Relaxed structures from a DFT study of Ru on Hf's site in HfO2 (P21/c)

They can include metastable forms, forms that only their symmetry keeps from distorting, and reference structures, such as a clean host or a free molecule. Many lattices were held, and may come from another functional. Learned potentials proposed many of the starting structures, and made any amorphous part.

A supercell with the defect (47 Hf, 96 O and 1 Ru atoms, charge +2, net moment 4 μB), relaxed in HSE06:
144
Lattice="-4.2489 10.3633 -5.2169 4.2489 10.3633 5.2169 11.0918 -5.1816 -5.2374" pbc="T T T"
Ru 7.83 5.305 -8.698
O 6.263 6.452 -8.083
O 6.747 3.888 -7.721
O 6.615 9.018 -7.715
O 8.486 0.86 -7.025
O 8.49 6.029 -7.046
O 3.394 6.075 -7.046
O 8.486 11.229 -7.041
Hf 5.072 4.965 -6.753
Hf 5.069 10.17 -6.744
Hf 7.329 2.366 -6.287
Hf 2.202 7.568 -6.317
Hf 7.3 7.606 -6.303
O 9.046 -1.746 -6.042
O 3.908 3.478 -6.022
O 9.039 3.472 -6.033
O 9.026 8.637 -6.037
O -1.207 8.66 -5.999
O 3.912 8.653 -6.028
O 10.624 -3.746 -5.558
O 5.748 6.455 -5.392
O 10.879 11.696 -5.359
O 5.744 1.257 -5.334
O 10.855 1.26 -5.349
O 10.851 6.438 -5.346
O 0.612 6.455 -5.334
O 0.596 11.619 -5.321
O 5.754 11.626 -5.339
O 6.217 3.928 -5.121
O 1.111 9.106 -5.112
O 6.229 9.107 -5.117
O 8.056 6.896 -4.455
O 8.053 1.725 -4.421
O 2.939 6.888 -4.433
O -2.397 11.915 -4.4
O 2.927 12.082 -4.421
O 8.07 12.102 -4.424
Hf -0.43 7.948 -4.16
Hf 9.771 13.202 -4.151
Hf 9.733 -2.333 -4.124
Hf 4.652 2.802 -4.143
Hf 9.771 2.802 -4.138
Hf 4.649 7.989 -4.142
Hf 9.762 8.003 -4.143
Hf -0.466 13.156 -4.108
Hf 4.653 13.172 -4.145
Hf 6.855 0.222 -3.7
Hf 11.985 0.212 -3.71
Hf 1.774 5.388 -3.704
Hf 6.882 5.397 -3.71
Hf 11.978 5.407 -3.712
Hf 1.764 10.579 -3.706
Hf 6.881 10.591 -3.7
Hf 11.989 10.595 -3.7
Hf 6.876 15.766 -3.707
O 8.579 -0.842 -3.423
O 3.46 4.275 -3.388
O 8.596 4.309 -3.424
O -1.684 9.495 -3.393
O 3.467 9.485 -3.418
O 8.595 9.5 -3.424
O 3.475 14.669 -3.41
O 8.602 14.668 -3.403
O 5.296 1.337 -2.722
O 10.428 1.333 -2.731
O 0.205 6.499 -2.728
O 5.302 6.503 -2.748
O 10.416 6.528 -2.737
O 0.149 11.673 -2.724
O 5.303 11.698 -2.734
O 10.431 11.745 -2.727
O 5.317 16.877 -2.726
O 5.783 -1.329 -2.507
O 0.672 3.835 -2.507
O 5.785 3.848 -2.496
O 10.907 3.847 -2.512
O 0.63 9.013 -2.512
O 5.782 9.03 -2.509
O 10.905 9.047 -2.51
O 0.659 14.188 -2.512
O 5.792 14.214 -2.51
O 2.503 0.887 -1.824
O 7.605 0.88 -1.812
O 2.503 6.028 -1.811
O 12.712 6.046 -1.839
O 7.62 6.061 -1.833
O 2.472 11.221 -1.809
O 7.621 11.245 -1.826
O 2.509 16.425 -1.819
Hf 4.216 -0.21 -1.534
Hf 4.215 4.95 -1.527
Hf -0.883 4.971 -1.526
Hf 9.329 4.964 -1.538
Hf -0.822 10.127 -1.47
Hf 4.214 10.145 -1.533
Hf 9.33 10.155 -1.534
Hf -0.89 15.342 -1.526
Hf 4.235 15.323 -1.54
Hf 1.329 2.384 -1.142
Hf 6.436 2.376 -1.086
Hf 11.564 2.376 -1.096
Hf 1.342 7.533 -1.086
Hf 6.447 7.557 -1.103
Hf 11.535 7.56 -1.098
Hf 1.334 12.745 -1.084
Hf 6.441 12.736 -1.098
Hf 1.378 17.899 -1.112
O 13.326 3.438 -0.825
O 8.148 3.471 -0.803
O 3.045 8.628 -0.814
O 8.156 8.654 -0.809
O 3.039 13.831 -0.814
O 3.01 3.427 -0.746
O 4.883 6.426 -0.134
O 9.986 6.436 -0.126
O 4.871 11.624 -0.132
O 0.24 3.928 0.123
O 5.313 3.903 0.127
O 10.479 3.925 0.097
O 0.259 9.105 0.113
O 5.346 9.103 0.11
O 10.469 9.107 0.098
O 0.228 14.324 0.11
O 5.351 14.298 0.096
O 0.22 19.807 0.218
O 2.084 6.868 0.79
O 7.184 6.894 0.786
O 12.283 6.919 0.796
O 2.059 12.097 0.801
O 7.188 12.07 0.778
O 2.061 17.306 0.813
Hf 3.793 7.968 1.068
Hf 8.898 7.986 1.071
Hf 3.779 13.176 1.064
Hf 6.014 5.39 1.501
Hf 6.017 10.577 1.503
O 2.573 4.243 1.836
O 2.603 9.479 1.782
O 7.715 9.477 1.812
O 2.618 14.695 1.798
O 4.447 6.484 2.475
O 4.445 11.69 2.463
O 4.911 9.002 2.742
Hf 3.32 10.128 3.627
